Relaxed structures: P4/nmm LaOF(100) on I-42d AgAlSe2(101)

3 cells of LaOF(100) on 2 of AgAlSe2(101), with [001] along [010]; the film is strained by +3.1% and +1.9% in the plane and −2.0% along its normal. The learned potential PET-MAD placed the film on the substrate, for up to three pairs of terminations. DFT then relaxed up to 6 Å on each side of the interface, with the rest of the substrate held and the rest of the film rigid, and the same atoms of each slab alone.

The interface (16 Ag, 16 Al, 27 F, 27 La, 27 O and 32 Se atoms), relaxed in r2SCAN+rVV10:
145
Lattice="5.9761 0 0 0 12.4091 0 0 0 51.2" pbc="T T F"
Se 3.868 2.917 6.8
Se 0.88 9.122 6.8
Ag 5.735 1.438 7.396
Ag 2.747 7.642 7.396
Ag 5.642 4.197 8.173
Ag 2.654 10.402 8.173
Se 1.631 0.427 8.66
Se 4.619 6.631 8.66
Al 3.069 2.38 8.944
Al 0.081 8.584 8.944
Se 1.736 4.245 9.723
Se 4.724 10.45 9.723
Al 2.989 6.187 10.367
Al 0.001 12.392 10.367
Se 4.474 1.778 10.822
Se 1.486 7.982 10.822
Ag 0 3.775 11.668
Ag 2.988 9.979 11.668
Se 4.264 5.686 12.323
Se 1.276 11.89 12.323
Ag 2.988 1.392 12.977
Ag 0 7.597 12.977
Se 1.494 3.408 13.823
Se 4.482 9.613 13.823
Al 2.988 5.214 14.287
Al 0 11.418 14.287
Se 4.7 0.92 14.941
Se 1.712 7.125 14.941
Al 0 2.831 15.596
Al 2.988 9.036 15.596
Se 4.482 4.637 16.06
Se 1.494 10.842 16.06
Ag 2.988 0.448 16.905
Ag 0 6.653 16.905
Se 1.276 2.359 17.56
Se 4.264 8.564 17.56
Ag 2.988 4.27 18.215
Ag 0 10.475 18.215
Se 4.482 0.082 19.06
Se 1.494 6.286 19.06
Al 0 1.887 19.524
Al 2.988 8.092 19.524
Se 4.7 3.798 20.179
Se 1.712 10.003 20.179
Al 0 5.709 20.833
Al 2.988 11.914 20.833
Se 1.494 1.311 21.297
Se 4.482 7.515 21.297
Ag 2.966 3.342 22.203
Ag 0.225 9.375 22.31
Se 4.242 11.215 22.735
Se 1.344 5.393 22.752
Ag 0.141 0.424 23.435
Ag 3.266 7.194 23.661
Se 4.856 2.79 23.98
Se 1.501 8.999 24.568
Al 5.974 4.846 24.669
Al 2.73 2.407 24.805
Al 3.065 10.815 24.78
Se 1.797 0.362 25.451
Se 4.687 6.5 25.782
Se 1.764 4.083 26.043
Al 5.863 8.539 26.434
Se 4.561 10.524 26.561
O 0.599 8.403 27.999
La 1.863 10.714 28.616
O 0.688 0.229 28.717
F 3.393 0.31 28.74
La 1.78 2.291 28.739
La 1.869 6.285 28.659
F 3.428 4.32 28.751
O 0.674 4.373 28.81
F 3.224 8.437 28.95
O 0.481 10.438 30.433
La 5.17 0.208 30.468
La 5.159 4.362 30.512
O 0.484 6.561 30.472
La 5.135 8.49 30.486
O 0.407 2.273 30.599
F 3.424 2.296 30.624
F 3.462 6.353 30.612
F 3.447 10.626 30.555
O 0.483 0.171 32.522
O 0.493 4.395 32.536
O 0.447 8.501 32.535
F 3.463 8.503 32.473
La 1.727 10.555 32.542
F 3.43 0.215 32.563
La 1.734 2.283 32.566
F 3.426 4.353 32.588
La 1.73 6.436 32.553
La 5.128 0.228 34.523
O 0.408 2.284 34.525
F 3.424 2.287 34.525
La 5.128 4.364 34.523
O 0.408 6.421 34.525
F 3.424 6.424 34.525
La 5.128 8.501 34.523
O 0.408 10.557 34.525
F 3.424 10.56 34.525
O 0.451 0.214 36.514
F 3.412 0.217 36.514
La 1.712 2.269 36.514
O 0.451 4.35 36.514
F 3.412 4.354 36.514
La 1.712 6.406 36.514
O 0.451 8.486 36.514
F 3.412 8.49 36.514
La 1.712 10.542 36.514
La 5.128 0.228 38.502
O 0.408 2.284 38.503
F 3.424 2.287 38.504
La 5.128 4.364 38.502
O 0.408 6.421 38.503
F 3.424 6.424 38.504
La 5.128 8.501 38.502
O 0.408 10.557 38.503
F 3.424 10.56 38.504
La 1.723 2.287 40.449
La 1.723 6.423 40.449
La 1.723 10.56 40.449
O 0.464 0.22 40.496
F 3.432 0.223 40.501
O 0.464 4.357 40.496
F 3.432 4.359 40.501
O 0.464 8.493 40.496
F 3.432 8.495 40.501
O 0.474 2.288 42.503
F 3.447 2.289 42.48
O 0.474 6.425 42.503
F 3.447 6.426 42.48
O 0.474 10.561 42.503
F 3.447 10.562 42.48
La 5.189 0.219 42.594
La 5.189 4.355 42.594
La 5.189 8.492 42.594
La 1.803 2.285 44.347
La 1.803 6.422 44.347
La 1.803 10.558 44.347
O 0.684 0.224 44.427
F 3.464 0.225 44.403
O 0.684 4.361 44.427
F 3.464 4.361 44.403
O 0.684 8.497 44.427
F 3.464 8.498 44.403

The strained slab of P4/nmm LaOF(100) alone (27 F, 27 La and 27 O atoms), relaxed in r2SCAN+rVV10:
81
Lattice="5.9761 0 0 0 12.4091 0 0 0 30.24" pbc="T T F"
O 0.681 0.228 7.209
O 0.681 4.364 7.209
O 0.681 8.501 7.209
F 3.435 0.228 7.256
La 1.802 2.296 7.325
F 3.435 4.364 7.256
La 1.802 6.432 7.325
F 3.435 8.502 7.256
La 1.802 10.569 7.325
La 5.185 0.228 9.047
La 5.185 4.364 9.047
La 5.185 8.501 9.047
O 0.457 2.296 9.139
O 0.457 6.433 9.139
O 0.458 10.569 9.139
F 3.445 2.296 9.169
F 3.445 6.433 9.168
F 3.445 10.569 9.169
O 0.484 0.228 11.137
F 3.445 0.229 11.142
O 0.484 4.364 11.138
F 3.445 4.365 11.142
O 0.484 8.501 11.137
F 3.445 8.501 11.142
La 1.738 2.297 11.18
La 1.738 6.433 11.18
La 1.738 10.57 11.18
La 5.133 0.236 13.129
O 0.413 2.292 13.131
F 3.429 2.295 13.131
La 5.133 4.372 13.129
O 0.413 6.428 13.131
F 3.429 6.431 13.131
La 5.133 8.508 13.129
O 0.413 10.565 13.131
F 3.429 10.568 13.131
O 0.456 0.221 15.12
F 3.417 0.225 15.12
La 1.717 2.277 15.12
O 0.456 4.358 15.12
F 3.417 4.362 15.12
La 1.717 6.413 15.12
O 0.456 8.494 15.12
F 3.417 8.498 15.12
La 1.717 10.55 15.12
La 5.133 0.236 17.108
O 0.413 2.292 17.11
F 3.429 2.295 17.11
La 5.133 4.372 17.108
O 0.413 6.428 17.11
F 3.429 6.431 17.11
La 5.133 8.508 17.108
O 0.413 10.565 17.11
F 3.429 10.568 17.11
O 0.469 0.228 19.102
F 3.437 0.23 19.107
La 1.728 2.295 19.055
O 0.469 4.364 19.102
F 3.437 4.367 19.107
La 1.728 6.431 19.055
O 0.469 8.501 19.102
F 3.437 8.503 19.107
La 1.728 10.567 19.055
O 0.479 2.296 21.11
F 3.452 2.297 21.086
O 0.479 6.432 21.11
F 3.452 6.434 21.086
O 0.479 10.569 21.11
F 3.452 10.57 21.086
La 5.194 0.227 21.201
La 5.194 4.363 21.201
La 5.194 8.499 21.201
O 0.689 0.232 23.033
F 3.47 0.232 23.009
La 1.808 2.293 22.953
O 0.689 4.368 23.033
F 3.47 4.369 23.009
La 1.808 6.429 22.953
O 0.689 8.505 23.033
F 3.47 8.505 23.009
La 1.808 10.566 22.953

The interface (16 Ag, 16 Al, 27 F, 27 La, 27 O and 32 Se atoms), relaxed in r2SCAN+rVV10:
145
Lattice="5.9761 0 0 0 12.4091 0 0 0 51.2" pbc="T T F"
Se 1.581 0.528 6.867
Se 4.569 6.733 6.867
Se 1.657 4.367 7.691
Se 4.645 10.572 7.691
Al 2.615 2.254 7.975
Al 5.603 8.458 7.975
Al 3.016 6.144 8.527
Al 0.028 12.348 8.527
Se 4.627 1.885 9.114
Se 1.639 8.09 9.114
Ag 0.173 3.979 9.819
Ag 3.161 10.183 9.819
Se 4.255 5.691 10.546
Se 1.267 11.896 10.546
Ag 3 1.404 11.133
Ag 0.012 7.609 11.133
Se 1.494 3.408 12.037
Se 4.482 9.613 12.037
Al 2.988 5.214 12.5
Al 0 11.418 12.5
Se 4.7 0.92 13.155
Se 1.712 7.125 13.155
Al 0 2.831 13.81
Al 2.988 9.036 13.81
Se 4.482 4.637 14.273
Se 1.494 10.842 14.273
Ag 2.988 0.448 15.119
Ag 0 6.653 15.119
Se 1.276 2.359 15.774
Se 4.264 8.564 15.774
Ag 2.988 4.27 16.428
Ag 0 10.475 16.428
Se 4.482 0.082 17.274
Se 1.494 6.286 17.274
Al 0 1.887 17.738
Al 2.988 8.092 17.738
Se 4.7 3.798 18.392
Se 1.712 10.003 18.392
Al 0 5.709 19.047
Al 2.988 11.914 19.047
Se 1.494 1.311 19.511
Se 4.482 7.515 19.511
Ag 2.988 3.326 20.356
Ag 0 9.531 20.356
Se 1.276 5.237 21.011
Se 4.264 11.442 21.011
Ag 0.091 0.852 21.742
Ag 3.161 6.97 21.773
Se 1.619 9.08 22.339
Se 4.468 2.885 22.453
Al 0.029 4.627 22.954
Al 3.032 10.896 22.986
Se 1.769 0.392 23.714
Se 4.849 6.574 23.758
Al 0.181 8.613 24.156
Al 3.049 2.369 24.323
Se 4.576 10.321 24.732
Se 1.383 4.054 24.828
Ag 5.57 0.368 25.149
Ag 2.693 6.286 25.153
Se 1.376 8.292 26.128
Ag 4.748 4.561 26.216
Se 4.032 1.995 26.376
Ag 3.855 8.51 26.764
O 5.328 4.565 28.38
La 0.579 2.336 28.508
O 5.15 8.601 28.455
F 2.161 0.265 28.594
O 5.451 0.275 28.565
F 2.118 4.483 28.591
La 0.563 6.528 28.619
La 0.551 10.679 28.607
F 1.918 8.613 29.073
La 3.947 0.332 30.344
La 3.923 4.463 30.345
F 2.225 2.385 30.421
O 5.235 2.438 30.357
F 2.222 6.441 30.529
O 5.189 6.532 30.46
La 3.917 8.6 30.475
O 5.204 10.636 30.457
F 2.224 10.763 30.534
O 5.226 0.346 32.417
La 0.511 2.402 32.446
F 2.216 4.431 32.446
O 5.216 4.456 32.424
F 2.21 0.365 32.47
La 0.512 6.516 32.477
F 2.224 8.601 32.462
O 5.251 8.597 32.47
La 0.521 10.69 32.472
La 3.912 0.338 34.432
F 2.209 2.397 34.434
O 5.169 2.394 34.434
La 3.912 4.474 34.432
F 2.209 6.533 34.434
O 5.169 6.53 34.434
La 3.912 8.61 34.432
F 2.209 10.67 34.434
O 5.169 10.667 34.434
F 2.197 0.327 36.422
O 5.212 0.323 36.423
La 0.497 2.379 36.423
F 2.197 4.463 36.422
O 5.212 4.46 36.423
La 0.497 6.515 36.423
F 2.197 8.6 36.422
O 5.212 8.596 36.423
La 0.497 10.652 36.423
La 3.912 0.338 38.411
F 2.209 2.397 38.413
O 5.169 2.394 38.412
La 3.912 4.474 38.411
F 2.209 6.533 38.413
O 5.169 6.53 38.412
La 3.912 8.61 38.411
F 2.209 10.67 38.413
O 5.169 10.667 38.412
F 2.217 0.332 40.41
O 5.225 0.33 40.405
La 0.508 2.397 40.358
F 2.217 4.469 40.41
O 5.225 4.466 40.405
La 0.508 6.533 40.358
F 2.217 8.605 40.41
O 5.225 8.603 40.405
La 0.508 10.669 40.358
F 2.232 2.399 42.389
O 5.235 2.398 42.412
F 2.232 6.535 42.389
O 5.235 6.534 42.412
F 2.232 10.672 42.389
O 5.235 10.671 42.412
La 3.973 0.329 42.503
La 3.973 4.465 42.503
La 3.973 8.601 42.503
F 2.249 0.335 44.312
O 5.445 0.334 44.336
La 0.587 2.395 44.256
F 2.249 4.471 44.312
O 5.445 4.47 44.336
La 0.587 6.531 44.256
F 2.249 8.607 44.312
O 5.445 8.607 44.336
La 0.587 10.668 44.256
